MnTiCl6 (R-3)

This crystal was derived from MnTiF6 (R-3; itself a constructed crystal) by replacing F by Cl.

How was it computed?
r2SCAN: meta-GGA DFT (VASP), gave the structure
HSE06: hybrid DFT (VASP), at the r2SCAN geometry
PBEsol: plane-wave DFT (VASP), relaxed for itself

Computing times, on virtual CPUs of a shared AMD EPYC server
Method | k-points | One run
r2SCAN (VASP) | 5×5×5 | not given
r2SCAN (GPAW) | 5×5×5 | 10 min on 8 CPUs
PBEsol (VASP) | 5×5×5 | not given
HSE06 (VASP) | 3×3×3 | not given
PBEsol+DMFT (w2dynamics) | 8×8×8 | not given
One run is the wall time to compute the 8-atom cell from scratch, at fixed geometry with those k-points, plus any analysis of its bands, orbitals and charges, which differs between methods. DMFT's k-points and times are for primitive cells, which can have fewer atoms, and one run covers its bands and all the iterations of its loop.

The formation energy's elemental references include antiferromagnetic fcc Mn. The spins were started parallel, and another order may lie lower.

Where are the atoms?
data_MnTiCl6
_symmetry_space_group_name_H-M 'R-3'
_symmetry_Int_Tables_number 148
_cell_length_a 6.133
_cell_length_b 6.133
_cell_length_c 16.676
_cell_angle_alpha 90
_cell_angle_beta 90
_cell_angle_gamma 120
loop_
_atom_site_label
_atom_site_fract_x
_atom_site_fract_y
_atom_site_fract_z
Cl1 0.0149 0.3561 0.2475
Ti1 0 0 0.5
Mn1 0 0 0

Ti has 6 Cl at 2.35 Å; Mn has 6 Cl at 2.52 Å.

What is known of its stability?
At 0 K, PBEsol finds no imaginary vibration at the zone centre.

What does the calculation predict?
Property | r2SCAN | HSE06 | PBEsol
Band gap (eV) | 1.43 | 2.62 | 0.77
Formation energy (eV/atom) | −1.687 | n/a | −1.363
Spin moment per atom (μB) | 0.62 | 0.62 | 0.62
Volume per atom (Å³) | 22.63 | n/a | 21.65
Bulk modulus (GPa) | n/a | n/a | 27
Shear modulus (GPa) | n/a | n/a | 23
Debye temperature from elasticity (K) | n/a | n/a | 321
Highest TO phonon at Γ (cm⁻¹) | n/a | n/a | 320

In r2SCAN the valence edge is mainly Mn d and Cl p; the conduction edge is mainly Ti d. In GPAW, r2SCAN gives a band gap of 1.31 eV. Dynamical mean-field theory (PBEsol+DMFT in w2dynamics; U = 6.8 eV and J = 0.76 eV on Mn d; U = 4.6 eV and J = 0.57 eV on Ti d; a static U of 4 eV on Cl p) describes the paramagnet at 600 K. Such results depend on U and J, and a gap is typically 0.6 eV off. The paramagnet is an insulator, whose states are 35% Ti and Mn d just below the gap and 87% just above. It has a gap of about 2.4 eV and unscreened d moments of up to 4.8 μB.